Relaxed point defects in LaNb7O12 (P21/c)

Each is one defect in a periodic cell, named by the atoms that it adds and removes. Nearby atoms may have rearranged, and its site needn't be the most stable one. Unless it was free, the lattice is the bulk crystal's, which may come from another functional.

La in place of one O atom (La5Nb28O47, charge +4, atomic moments summing to 0.9 μB), loosely relaxed in r2SCAN:
80
Lattice="0 9.2258 0 -2.5684 0 10.017 10.7973 0 0.005" pbc="T T T"
O 10.747 4.757 0.051
O 4.481 2.271 0.161
Nb 4.363 5.817 0.289
Nb 9.038 3.501 0.39
O 8.911 7.083 0.356
La 3.714 0.066 0.585
O 7.605 2.049 0.737
Nb 7.4 5.673 0.905
La 0.109 0.721 0.996
Nb 1.333 3.601 1.179
O 1.212 7.128 1.188
O 5.738 4.54 1.393
O 5.888 9.164 1.398
Nb 3.999 3.459 1.842
Nb 10.163 7.296 1.822
O -0.475 2.569 1.867
O 4.051 7.081 1.87
O 2.435 2.042 2.085
O 8.769 4.681 2.128
O 8.84 8.954 2.122
Nb 2.515 5.788 2.368
Nb 7.112 1.092 2.611
O 6.946 6.675 2.85
O 0.817 4.663 2.915
O 0.68 8.959 2.916
O 5.524 2.407 3.018
Nb 5.487 8.081 3.176
Nb 9.87 3.75 3.538
O 3.727 4.605 3.563
O 9.863 6.745 3.608
O 3.72 9.189 3.567
O 8.334 2.449 3.673
Nb 8.14 8.036 3.919
Nb 1.98 1.049 4.041
O 1.965 6.682 4.278
O 0.476 2.482 4.432
La 6.037 4.769 4.464
Nb 5.13 1.254 4.619
Nb 0.426 8.013 4.716
O 4.979 6.896 4.846
O -1.295 0.003 5.048
O 3.24 2.337 5.118
O 9.436 4.634 5.095
Nb 7.801 1.246 5.278
Nb 3.098 7.99 5.347
La 2.187 4.474 5.546
O 7.71 6.8 5.544
O 6.26 2.548 5.725
Nb 6.22 8.186 5.957
Nb 0.117 1.236 6.079
O -0.112 6.846 6.335
O 4.503 0.056 6.402
O 4.497 4.565 6.431
O -1.665 2.459 6.564
Nb 9.049 5.79 6.721
Nb 2.771 1.161 6.813
O 2.684 6.772 6.926
O 7.45 0.158 7.122
O 1.291 2.569 7.15
O 7.358 4.672 7.101
Nb 1.173 8.143 7.378
Nb 5.763 3.445 7.652
O 5.584 7.121 7.786
O -0.453 0.187 7.891
O -0.583 4.673 7.882
Nb 8.734 1.348 7.998
O 4.262 2.091 8.117
Nb 4.125 5.688 8.132
O 8.589 6.918 8.255
O 2.455 0.05 8.573
O 2.393 4.583 8.599
Nb 6.798 5.775 8.783
O 7.134 2.126 8.945
Nb 0.648 3.53 9.054
O 0.684 7.177 9.249
La 4.698 9.054 9.321
O -0.978 2.211 9.554
Nb -0.853 5.864 9.608
Nb 3.832 3.327 9.682
O 3.626 6.937 9.775

Nb in place of one La atom (La3Nb29O48, charge +2), loosely relaxed in r2SCAN:
80
Lattice="0 9.2258 0 -2.5684 0 10.017 10.7973 0 0.005" pbc="T T T"
O 10.786 4.678 0.018
O 4.193 1.781 0.278
Nb 4.39 5.772 0.302
Nb 4.328 9.012 0.297
Nb 9.075 3.459 0.399
O 9.018 7.064 0.465
O 7.58 2.095 0.787
Nb 7.494 5.72 0.933
Nb 1.34 3.493 1.206
O 1.168 7.02 1.181
O 5.785 4.571 1.428
O 5.864 9.224 1.389
Nb -0.358 8.154 1.632
O 3.994 7.269 1.737
O -0.45 2.471 1.832
Nb 4.021 3.438 1.871
O 8.647 9.138 2.081
O 8.699 4.586 2.181
Nb 2.483 5.793 2.329
O 2.441 2.305 2.401
Nb 7.11 1.148 2.69
O 6.913 6.713 2.82
O 0.746 9.219 2.839
O 0.849 4.632 2.936
O 5.527 2.481 3.108
O 9.929 7.032 3.158
Nb 5.437 8.098 3.193
Nb 9.925 3.605 3.403
O 3.733 4.658 3.543
O 3.715 0.014 3.626
O 8.328 2.405 3.81
Nb 8.134 8.056 3.836
Nb 1.965 1.087 4.076
O 1.958 6.727 4.207
La 6.065 4.749 4.449
O 0.46 2.482 4.567
Nb 0.405 8.042 4.61
Nb 5.134 1.248 4.678
O 4.972 6.886 4.813
O 9.494 4.614 5.028
O 9.49 9.224 5.027
O 3.238 2.342 5.218
Nb 3.083 7.986 5.332
Nb 7.775 1.182 5.414
La 2.162 4.481 5.53
O 7.752 6.765 5.473
O 6.251 2.545 5.793
Nb 6.249 8.147 5.933
Nb 0.064 1.182 6.171
O -0.108 6.813 6.214
O 4.512 0.013 6.4
O 4.483 4.623 6.437
Nb 9.071 5.642 6.63
Nb 2.778 1.116 6.84
O -1.754 2.181 6.862
O 2.668 6.713 6.878
O 7.348 4.681 7.09
O 7.353 0.096 7.218
O 1.275 2.467 7.245
Nb 1.122 8.05 7.314
Nb 5.739 3.489 7.673
O 5.644 7.131 7.811
O -0.43 0.066 7.95
O -0.494 4.653 7.875
O 4.235 2.113 8.135
Nb 4.143 5.745 8.172
O 8.664 6.809 8.184
Nb -2.068 1.066 8.438
O 2.411 4.575 8.601
O 2.497 9.159 8.575
O 6.957 2.183 8.817
Nb 6.852 5.797 8.85
Nb 0.667 3.461 9.11
La 5.549 0.009 9.317
O 0.737 7.257 9.323
O -1.018 2.268 9.563
Nb -0.836 5.818 9.607
Nb 3.814 3.319 9.713
O 3.622 6.948 9.836
O 7.904 9.218 9.942

Nb in place of one La atom (La3Nb29O48, charge -2), loosely relaxed in r2SCAN:
80
Lattice="0 9.2258 0 -2.5684 0 10.017 10.7973 0 0.005" pbc="T T T"
O 10.776 4.668 0.009
O 4.115 1.733 0.243
Nb 4.226 9.01 0.213
Nb 4.462 5.726 0.282
Nb 9.044 3.451 0.383
O 9.014 7.054 0.489
O 7.537 2.087 0.747
Nb 7.478 5.692 0.93
Nb 1.348 3.493 1.201
O 1.199 7.046 1.177
O 5.893 9.2 1.371
O 5.834 4.568 1.61
Nb -0.356 8.166 1.622
O 4.029 7.221 1.736
O -0.456 2.473 1.828
Nb 4.012 3.438 1.841
O 8.666 9.159 2.092
O 8.701 4.573 2.184
Nb 2.5 5.775 2.31
O 2.432 2.291 2.409
Nb 7.084 1.145 2.67
O 6.932 6.731 2.815
O 0.843 4.634 2.945
O 0.747 9.216 2.859
O 5.502 2.462 3.105
O 9.936 7.044 3.158
Nb 5.454 8.134 3.154
Nb -0.86 3.611 3.405
O 3.714 0.017 3.624
O 3.747 4.649 3.555
O 8.321 2.414 3.798
Nb 8.135 8.072 3.839
Nb 1.954 1.094 4.105
O 1.965 6.722 4.208
La 6.04 4.756 4.376
O 0.421 2.463 4.575
Nb 0.418 8.047 4.641
Nb 5.142 1.24 4.679
O 4.972 6.889 4.786
O 9.479 4.63 5.018
O 9.496 9.224 5.032
O 3.249 2.351 5.224
Nb 3.085 8.004 5.319
Nb 7.779 1.186 5.406
O 7.772 6.786 5.472
La 2.211 4.513 5.622
O 6.259 2.556 5.785
Nb 6.253 8.158 5.918
Nb 0.082 1.158 6.207
O -0.078 6.825 6.24
O 4.516 0.031 6.379
O 4.493 4.644 6.415
Nb -1.698 5.655 6.655
Nb 2.769 1.118 6.863
O -1.752 2.161 6.865
O 2.706 6.73 6.865
O 7.35 4.695 7.095
O 7.379 0.079 7.173
O 1.275 2.479 7.245
Nb 1.177 8.113 7.378
Nb 5.734 3.508 7.681
O 5.65 7.153 7.822
O -0.476 4.655 7.857
O -0.489 0.034 7.956
O 4.216 2.152 8.145
Nb 4.15 5.748 8.191
O 8.672 6.802 8.21
O 2.402 4.571 8.401
Nb -2.119 1.049 8.465
O 2.778 9.066 8.537
O 6.95 2.21 8.791
Nb 6.838 5.79 8.867
Nb 0.678 3.458 9.127
O 0.758 7.216 9.309
La 5.23 9.142 9.428
O -1.035 2.285 9.553
Nb -0.808 5.793 9.633
Nb 3.736 3.399 9.721
O 3.677 6.991 9.846
O 7.839 9.214 9.944

Nb in place of one La atom (La3Nb29O48, charge +1, atomic moments summing to 0.9 μB), loosely relaxed in r2SCAN:
80
Lattice="0 9.2258 0 -2.5684 0 10.017 10.7973 0 0.005" pbc="T T T"
O 10.791 4.669 0.013
O 4.335 1.94 0.244
Nb 4.398 5.787 0.3
Nb 4.25 9.038 0.325
Nb 9.076 3.456 0.388
O 9.022 7.054 0.469
O 7.584 2.082 0.786
Nb 7.505 5.702 0.921
Nb 1.346 3.494 1.205
O 1.158 7.018 1.181
O 5.834 0.032 1.425
O 5.788 4.571 1.419
Nb -0.367 8.162 1.628
O -0.444 2.462 1.831
O 3.998 7.246 1.755
Nb 4.029 3.445 1.859
O 8.642 9.139 2.085
O 8.703 4.577 2.183
Nb 2.483 5.792 2.324
O 2.462 2.29 2.383
Nb 7.092 1.146 2.694
O 6.911 6.714 2.811
O 0.742 9.223 2.838
O 0.852 4.624 2.938
O 5.529 2.494 3.129
O 9.927 7.035 3.152
Nb 5.442 8.111 3.19
Nb 9.921 3.594 3.399
O 3.731 4.656 3.549
O 3.713 0.01 3.637
O 8.33 2.405 3.815
Nb 8.125 8.054 3.835
Nb 1.966 1.086 4.078
O 1.954 6.725 4.208
La 6.058 4.749 4.453
O 0.459 2.478 4.559
Nb 0.407 8.045 4.609
Nb 5.133 1.246 4.691
O 4.966 6.883 4.816
O 9.495 4.61 5.026
O 9.488 9.22 5.022
O 3.236 2.347 5.215
Nb 3.076 7.986 5.335
Nb 7.771 1.175 5.418
La 2.169 4.475 5.522
O 7.748 6.756 5.471
O 6.256 2.544 5.798
Nb 6.248 8.143 5.932
Nb 0.059 1.177 6.166
O -0.109 6.809 6.211
O 4.507 0.008 6.413
O 4.484 4.609 6.43
Nb 9.076 5.644 6.632
Nb 2.764 1.115 6.84
O -1.762 2.174 6.871
O 2.673 6.716 6.888
O 7.35 4.679 7.087
O 7.356 0.088 7.21
O 1.268 2.476 7.229
Nb 1.131 8.062 7.311
Nb 5.745 3.488 7.686
O 5.646 7.126 7.812
O -0.446 0.06 7.941
O -0.503 4.643 7.874
O 4.244 2.093 8.141
Nb 4.159 5.726 8.175
O 8.666 6.809 8.182
Nb -2.076 1.056 8.448
O 2.417 4.576 8.604
O 2.445 9.204 8.567
O 6.962 2.183 8.811
Nb 6.852 5.786 8.85
Nb 0.681 3.469 9.116
O 0.731 7.244 9.307
La 5.497 9.222 9.325
O -0.994 2.251 9.564
Nb -0.829 5.815 9.613
Nb 3.82 3.319 9.715
O 3.656 6.937 9.826
O 7.889 9.215 9.94

Nb in place of one La atom (La3Nb29O48, charge -1, atomic moments summing to 0.9 μB), loosely relaxed in r2SCAN:
80
Lattice="0 9.2258 0 -2.5684 0 10.017 10.7973 0 0.005" pbc="T T T"
O 10.791 4.653 0.005
O 4.419 2.061 0.233
Nb 4.393 5.83 0.306
Nb 9.08 3.443 0.387
Nb 4.123 9.098 0.356
O 9.031 7.044 0.465
O 7.577 2.069 0.781
Nb 7.514 5.693 0.92
Nb 1.364 3.488 1.205
O 1.158 7.025 1.184
O 5.799 4.576 1.416
O 5.842 9.211 1.431
Nb -0.365 8.168 1.621
O -0.431 2.451 1.831
Nb 4.034 3.476 1.844
O 3.982 7.238 1.778
O 8.632 9.136 2.077
O 8.712 4.571 2.176
Nb 2.487 5.788 2.316
O 2.497 2.266 2.365
Nb 7.073 1.136 2.687
O 0.746 0.004 2.84
O 6.909 6.707 2.814
O 0.846 4.618 2.937
O 5.524 2.5 3.127
O 9.927 7.044 3.147
Nb 5.451 8.127 3.178
Nb -0.864 3.586 3.394
O 3.71 0.009 3.634
O 3.74 4.657 3.57
O 8.333 2.397 3.802
Nb 8.123 8.054 3.834
Nb 1.967 1.088 4.091
O 1.953 6.72 4.202
La 6.059 4.765 4.473
O 0.459 2.478 4.57
Nb 0.411 8.047 4.611
Nb 5.132 1.243 4.687
O 4.955 6.878 4.818
O 9.477 4.607 5.013
O 9.492 9.22 5.017
O 3.241 2.349 5.226
Nb 3.073 7.988 5.333
Nb 7.778 1.172 5.41
La 2.196 4.481 5.528
O 7.736 6.759 5.461
O 6.26 2.537 5.79
Nb 6.247 8.144 5.928
Nb 0.07 1.169 6.179
O -0.117 6.82 6.2
O 4.505 0.006 6.41
O 4.482 4.603 6.424
Nb 9.087 5.641 6.637
Nb 2.761 1.102 6.861
O -1.759 2.168 6.872
O 2.67 6.706 6.88
O 7.329 4.679 7.073
O 7.365 0.077 7.189
O 1.273 2.48 7.24
Nb 1.141 8.082 7.319
Nb 5.753 3.475 7.681
O 5.653 7.128 7.816
O -0.449 0.054 7.941
O -0.508 4.646 7.866
O 4.247 2.079 8.151
Nb 4.163 5.727 8.175
O 8.667 6.805 8.186
Nb -2.095 1.058 8.451
O 2.439 4.579 8.597
O 2.461 9.165 8.562
O 6.964 2.182 8.806
Nb 6.861 5.776 8.847
Nb 0.684 3.497 9.124
O 0.709 7.242 9.3
La 5.365 9.179 9.389
O -0.967 2.24 9.565
Nb -0.82 5.816 9.62
Nb 3.826 3.336 9.71
O 3.702 6.944 9.816
O 7.846 9.213 9.933

Nb in place of one O atom (La4Nb29O47, charge +1), loosely relaxed in r2SCAN:
80
Lattice="0 9.2258 0 -2.5684 0 10.017 10.7973 0 0.005" pbc="T T T"
O 4.568 2.239 0.256
Nb 9.092 3.426 0.352
Nb 4.397 5.852 0.36
O 9.044 7.08 0.417
La 3.473 0.125 0.552
O 7.574 2.088 0.81
Nb 7.545 5.699 0.938
Nb 1.396 3.438 1.147
O 1.23 7.055 1.189
O 5.811 0 1.444
O 5.81 4.606 1.448
Nb 10.409 8.253 1.483
O -0.407 2.353 1.761
Nb 4.052 3.497 1.894
O 3.992 7.124 1.9
O 8.783 4.584 2.137
O 8.669 9.142 2.058
O 2.57 2.111 2.23
Nb 2.452 5.761 2.341
Nb 7.075 1.119 2.703
O 0.738 9.181 2.841
O 0.866 4.55 2.899
O 6.92 6.654 2.872
O 9.959 7.05 3.073
O 5.544 2.501 3.155
Nb 5.478 8.115 3.181
Nb -0.82 3.518 3.258
O 3.706 4.63 3.607
O 3.715 9.211 3.625
O 8.37 2.422 3.8
Nb 8.208 7.994 3.784
Nb 1.95 1.062 4.095
O 1.928 6.654 4.262
La 5.976 4.758 4.475
Nb 0.359 7.979 4.541
O 0.468 2.494 4.556
Nb 5.15 1.222 4.703
O -1.25 4.626 4.898
O 4.975 6.895 4.856
O 3.242 2.318 5.203
Nb 3.06 7.974 5.334
Nb 7.855 1.319 5.42
O 7.88 6.757 5.516
La 2.174 4.473 5.565
O 6.228 2.532 5.818
Nb 6.268 8.153 5.954
Nb 0.026 1.301 6.171
O -0.2 6.746 6.205
O 4.436 4.601 6.446
O 4.479 9.212 6.399
Nb 9.095 5.113 6.613
Nb 9.066 8.204 6.637
O -1.721 2.638 6.808
Nb 2.733 1.099 6.861
O 2.669 6.719 6.91
O 7.222 4.69 7.01
O 7.29 0.143 7.26
O 1.31 2.515 7.258
Nb 1.146 8.075 7.33
Nb 5.688 3.456 7.699
O 5.632 7.112 7.781
O -0.328 4.669 7.879
O -0.387 0.095 8.022
O 8.696 6.68 8.06
O 4.186 2.099 8.173
Nb 4.159 5.727 8.183
Nb -2.115 1.182 8.288
O 2.423 9.191 8.585
O 2.451 4.63 8.659
O 7.019 2.272 8.774
Nb 6.829 5.783 8.833
Nb 0.767 3.512 9.155
O 0.711 7.122 9.226
La 4.743 9.106 9.475
O -0.775 2.178 9.564
Nb -0.818 5.799 9.636
Nb 3.857 3.377 9.753
O 8.248 0.032 9.937
O 3.706 6.965 9.85
O -2.547 4.619 9.957

Nb in place of one O atom (La4Nb29O47, charge +3), loosely relaxed in r2SCAN:
80
Lattice="0 9.2258 0 -2.5684 0 10.017 10.7973 0 0.005" pbc="T T T"
O 4.566 2.269 0.224
Nb 4.398 5.863 0.348
Nb 9.084 3.451 0.392
O 9.045 7.078 0.439
La 3.498 0.133 0.573
O 7.573 2.109 0.804
Nb 7.541 5.705 0.939
Nb 1.399 3.449 1.161
O 1.201 7.033 1.212
O 5.81 0.013 1.432
O 5.808 4.615 1.444
Nb -0.403 8.183 1.581
O -0.412 2.373 1.791
Nb 4.057 3.5 1.867
O 3.991 7.113 1.902
O 8.647 9.175 2.057
O 2.586 2.1 2.204
O 8.773 4.596 2.178
Nb 2.451 5.75 2.338
Nb 7.046 1.155 2.672
O 6.957 6.723 2.813
O 0.731 9.218 2.842
O 0.879 4.511 2.89
O 5.515 2.497 3.136
O 9.948 7.067 3.146
Nb 5.466 8.112 3.153
Nb -0.838 3.496 3.288
O 3.697 4.617 3.596
O 3.72 9.181 3.597
O 8.324 2.478 3.84
Nb 8.144 8.073 3.78
Nb 2.003 1.048 4.067
O 1.901 6.664 4.247
O 0.493 2.414 4.518
La 5.951 4.726 4.451
Nb 0.446 8.035 4.585
Nb 5.123 1.221 4.681
O 4.988 6.877 4.815
O -0.83 4.662 4.995
O -1.295 0.031 5.051
O 3.263 2.312 5.189
Nb 3.089 7.941 5.327
Nb 7.773 1.24 5.381
La 2.132 4.407 5.52
O 7.863 6.729 5.503
O 6.23 2.523 5.795
Nb 6.263 8.123 5.934
Nb 0.143 1.238 6.171
O 4.455 4.61 6.432
O 4.517 9.197 6.399
Nb -1.666 5.239 6.523
O -1.702 2.262 6.836
Nb -1.659 7.929 6.784
Nb 2.785 1.081 6.863
O 2.631 6.682 6.887
O 7.301 4.669 7.038
O 7.457 0.112 7.212
O 1.329 2.525 7.205
Nb 1.202 8.064 7.368
Nb 5.696 3.486 7.673
O -0.364 4.717 7.849
O 5.654 7.117 7.795
O -0.473 0.068 7.917
O 4.216 2.112 8.161
Nb 4.163 5.731 8.168
O 8.637 6.811 8.257
Nb -2.176 1.243 8.502
O 2.409 0.017 8.607
O 2.454 4.643 8.652
O 6.984 2.241 8.782
Nb 6.843 5.776 8.844
Nb 0.771 3.541 9.12
O 0.695 7.15 9.257
O -0.749 2.165 9.543
La 4.776 9.085 9.495
Nb 3.856 3.383 9.733
Nb -0.814 5.793 9.658
O 3.709 6.967 9.838
O -2.544 0.018 9.965
O -2.545 4.6 9.962

Nb in place of one O atom (La4Nb29O47, charge +5), loosely relaxed in r2SCAN:
80
Lattice="0 9.2258 0 -2.5684 0 10.017 10.7973 0 0.005" pbc="T T T"
O 0.025 4.726 0.005
O 4.568 2.281 0.173
Nb 4.41 5.819 0.299
Nb 9.162 3.623 0.427
O 9.028 7.068 0.431
La 3.503 0.129 0.561
O 7.736 1.969 0.716
Nb 9.699 1.087 0.946
Nb 7.477 5.701 0.934
O 1.377 7.119 1.139
Nb 1.435 3.502 1.153
O 5.798 0.014 1.415
O 5.817 4.557 1.405
Nb -0.348 7.733 1.64
O -0.297 2.477 1.908
Nb 4.074 3.484 1.853
O 4.046 7.084 1.852
O 8.67 9.076 2.111
O 2.582 2.111 2.172
O 8.762 4.615 2.184
Nb 2.526 5.757 2.356
Nb 6.999 1.144 2.675
O 6.911 6.715 2.804
O 0.628 9.168 2.769
O 0.858 4.573 2.912
O 5.533 2.503 3.129
Nb 5.441 8.118 3.142
O 9.875 6.927 3.285
O 3.687 0.008 3.566
Nb -0.891 3.71 3.59
O 3.746 4.626 3.576
O 8.384 2.39 3.746
Nb 8.102 8.042 3.882
Nb 1.924 1.085 3.996
O 1.927 6.728 4.195
O 0.443 2.483 4.535
La 6.058 4.79 4.467
Nb 0.379 8.053 4.606
Nb 5.103 1.259 4.682
O 4.946 6.903 4.816
O 9.472 9.218 5.039
O 3.203 2.331 5.133
O 9.456 4.684 5.053
Nb 3.067 8 5.284
Nb 7.792 1.213 5.39
La 2.201 4.488 5.535
O 7.724 6.796 5.497
O 6.267 2.527 5.792
Nb 6.201 8.165 5.937
Nb 0.071 1.179 6.159
O -0.118 6.843 6.216
O 4.473 0.026 6.418
O 4.548 4.548 6.446
Nb -1.718 5.789 6.719
Nb 2.736 1.152 6.802
O -1.762 2.22 6.874
O 2.723 6.726 6.868
O 7.385 4.687 7.093
O 7.401 0.038 7.198
O 1.268 2.523 7.177
Nb 1.194 8.071 7.32
Nb 5.817 3.449 7.66
O -0.504 4.671 7.831
O 5.605 7.112 7.786
O -0.394 0.02 7.955
O 4.276 2.113 8.13
Nb 4.171 5.658 8.142
O 8.644 6.924 8.247
Nb -2.07 0.959 8.302
O 2.392 0.019 8.549
O 2.473 4.541 8.618
Nb 6.842 5.811 8.791
O 7.081 2.062 9.043
Nb 0.692 3.5 9.054
O 0.75 7.107 9.194
La 4.563 8.99 9.228
O -0.828 2.145 9.552
Nb -0.789 5.82 9.579
Nb 3.882 3.331 9.713
O 3.665 6.918 9.793

Nb in place of one O atom (La4Nb29O47, charge +7), loosely relaxed in r2SCAN:
80
Lattice="0 9.2258 0 -2.5684 0 10.017 10.7973 0 0.005" pbc="T T T"
O 4.532 2.266 0.183
Nb 4.394 5.878 0.28
Nb 9.097 3.372 0.403
O 9.061 7.011 0.439
La 3.503 0.113 0.522
O 7.564 2.062 0.898
Nb 7.49 5.634 0.914
Nb 1.363 3.418 1.186
O 1.338 7.12 1.273
O 5.764 4.549 1.365
Nb 10.417 8.079 1.436
O 5.84 9.2 1.478
O 4.001 7.118 1.848
O -0.417 2.379 1.871
Nb 4.063 3.413 1.86
O 8.606 8.906 1.993
O 8.648 4.455 2.224
O 2.521 2.044 2.266
Nb 2.523 5.711 2.324
Nb 7.185 0.954 2.818
O 6.639 6.521 2.789
O 0.882 4.522 2.947
O -0.721 6.721 2.91
O 5.649 2.4 3.054
Nb 5.349 8.106 3.131
O 0.221 9.163 3.134
Nb -0.81 3.597 3.356
Nb 8.274 7.408 3.412
O 3.775 4.569 3.556
O 3.625 9.183 3.583
Nb 1.82 0.945 4.122
O 8.758 1.903 4.085
O 2.155 6.511 4.284
La 5.93 4.799 4.442
Nb 0.509 7.598 4.42
Nb 5.038 1.24 4.561
O 0.55 2.531 4.684
O 5.05 6.977 4.89
O 9.516 4.66 4.988
O 3.178 2.233 5.111
Nb 9.35 9.117 5.131
O 7.834 6.951 5.327
Nb 3.113 7.959 5.388
La 2.32 4.436 5.555
Nb 7.583 1.674 5.727
O 5.923 2.682 5.711
Nb 6.334 8.293 5.917
O -0.424 7.255 6.152
O 4.537 0.004 6.405
Nb -0.002 1.928 6.469
O 4.463 4.674 6.467
Nb 9.05 5.627 6.662
Nb 2.887 1.104 6.865
O 7.904 0.032 6.979
O -1.781 2.524 6.996
O 7.324 4.72 6.989
O 2.62 6.805 6.978
O 1.6 2.664 7.273
Nb 1.138 8.253 7.269
Nb 5.697 3.512 7.684
O 5.7 7.182 7.747
O -0.38 0.359 7.792
O -0.413 4.758 7.785
O 4.249 2.093 8.174
Nb 4.178 5.808 8.163
O 8.641 6.827 8.161
O 2.398 0.047 8.57
Nb -2.14 1.144 8.561
O 6.96 2.116 8.721
O 2.484 4.663 8.663
Nb 6.876 5.795 8.817
Nb 0.761 3.588 9.111
O 0.696 7.174 9.144
O -0.775 2.194 9.542
Nb -0.848 5.85 9.61
La 4.732 9.116 9.556
Nb 3.858 3.336 9.748
O 3.715 6.958 9.851
O -2.559 4.606 9.996
O -2.436 9.219 10.01

Nb in place of one O atom (La4Nb29O47, charge -1), loosely relaxed in r2SCAN:
80
Lattice="0 9.2258 0 -2.5684 0 10.017 10.7973 0 0.005" pbc="T T T"
O 4.575 2.25 0.229
Nb 9.102 3.434 0.364
Nb 4.399 5.867 0.367
O 9.081 7.064 0.399
La 3.471 0.14 0.529
O 7.576 2.079 0.768
Nb 7.603 5.678 0.957
Nb 1.377 3.447 1.148
O 1.196 7.032 1.149
O 5.794 0.008 1.428
O 5.819 4.614 1.446
Nb 10.42 8.297 1.471
O -0.43 2.308 1.825
Nb 4.037 3.502 1.866
O 3.972 7.123 1.906
O 8.654 9.166 1.973
O 8.84 4.535 2.115
O 2.579 2.096 2.191
Nb 2.403 5.74 2.325
Nb 7.055 1.155 2.668
O 6.972 6.683 2.848
O 0.826 9.186 2.755
O 0.828 4.503 2.854
O 5.45 2.452 3.121
O 9.964 7.128 3.075
Nb 5.51 8.106 3.165
Nb -0.87 3.292 3.41
O 3.706 4.632 3.585
O 3.737 9.204 3.616
O 8.011 2.726 3.752
Nb 8.23 8.09 3.799
Nb 1.99 1.074 4.073
O 1.908 6.672 4.229
La 6.014 4.703 4.416
Nb 0.353 8.069 4.545
O 0.697 2.65 4.598
Nb 5.171 1.215 4.715
O 5.001 6.89 4.832
O -1.182 4.668 4.885
O 3.296 2.303 5.198
Nb 7.959 1.385 5.343
Nb 3.05 7.98 5.297
La 2.186 4.476 5.531
O 7.905 6.796 5.502
O 6.227 2.551 5.791
Nb 6.286 8.161 5.925
Nb -0.025 1.35 6.071
O -0.186 6.794 6.201
O 4.452 4.614 6.437
O 4.48 9.2 6.386
Nb -1.683 5.142 6.59
Nb 9.076 8.231 6.65
Nb 2.729 1.106 6.845
O -1.709 2.7 6.808
O 2.679 6.735 6.893
O 7.238 4.707 6.975
O 7.293 0.194 7.196
O 1.334 2.539 7.228
Nb 1.156 8.095 7.308
Nb 5.705 3.463 7.68
O -0.294 4.698 7.849
O 5.648 7.128 7.779
O -0.351 0.143 7.993
O 8.707 6.68 8.058
O 4.198 2.109 8.15
Nb 4.173 5.741 8.178
Nb -2.103 1.204 8.251
O 2.447 9.195 8.578
O 2.464 4.65 8.66
O 7.019 2.272 8.762
Nb 6.843 5.776 8.816
Nb 0.771 3.519 9.134
O 0.718 7.139 9.22
O -0.761 2.185 9.549
La 4.758 9.099 9.469
Nb -0.805 5.794 9.621
Nb 3.868 3.391 9.734
O 8.256 0.041 9.891
O -2.527 4.591 9.899
O 3.734 6.961 9.865

Nb in place of one O atom (La4Nb29O47, charge -3), loosely relaxed in r2SCAN:
80
Lattice="0 9.2258 0 -2.5684 0 10.017 10.7973 0 0.005" pbc="T T T"
O 4.568 2.244 0.251
Nb 9.096 3.417 0.37
Nb 4.386 5.849 0.39
O 9.089 7.028 0.407
La 3.476 0.128 0.544
O 7.561 2.084 0.799
Nb 7.604 5.665 0.973
Nb 1.366 3.43 1.158
O 1.18 7.01 1.166
O 5.778 0.004 1.44
O 5.809 4.602 1.466
Nb -0.379 8.311 1.497
O -0.455 2.285 1.829
Nb 4.019 3.495 1.885
O 3.956 7.104 1.924
O 8.565 9.104 1.893
O 8.831 4.514 2.123
O 2.564 2.09 2.213
Nb 2.382 5.723 2.343
Nb 7.049 1.152 2.705
O 0.794 9.194 2.773
O 0.809 4.475 2.858
O 6.96 6.654 2.858
O 5.435 2.458 3.134
O 9.953 7.144 3.106
Nb 5.503 8.097 3.175
Nb 9.903 3.247 3.442
O 3.694 4.621 3.6
O 3.721 9.206 3.582
O 7.973 2.771 3.805
Nb 8.203 8.096 3.828
Nb 1.967 1.074 4.12
O 1.892 6.623 4.26
La 6.011 4.671 4.43
Nb 0.35 8.075 4.593
Nb 5.133 1.195 4.711
O 0.654 2.675 4.66
O 4.981 6.859 4.83
O -1.173 4.674 4.885
O 3.282 2.334 5.219
Nb 3.044 7.986 5.294
Nb 7.903 1.338 5.357
O 7.895 6.791 5.532
La 2.163 4.49 5.556
O 6.19 2.538 5.812
Nb 6.245 8.145 5.912
Nb 0.033 1.31 6.134
O -0.171 6.776 6.249
O 4.484 9.195 6.429
O 4.45 4.602 6.457
Nb -1.683 5.152 6.59
Nb -1.704 8.229 6.652
Nb 2.751 1.1 6.85
O -1.706 2.657 6.798
O 2.688 6.706 6.894
O 7.24 4.686 6.983
O 7.267 0.15 7.194
O 1.35 2.535 7.287
Nb 1.199 8.086 7.335
Nb 5.705 3.445 7.697
O 5.642 7.102 7.792
O -0.311 4.679 7.869
O -0.316 0.102 8.039
O 8.696 6.662 8.083
Nb -2.091 1.165 8.224
O 4.198 2.105 8.179
Nb 4.169 5.727 8.192
O 2.464 9.193 8.611
O 2.455 4.644 8.68
O 7.009 2.243 8.774
Nb 6.84 5.76 8.825
Nb 0.757 3.509 9.157
O 0.715 7.119 9.245
La 4.786 9.081 9.523
O -0.761 2.165 9.564
Nb -0.815 5.779 9.639
Nb 3.864 3.386 9.751
O 8.249 0.019 9.905
O -2.533 4.569 9.91
O 3.727 6.948 9.885
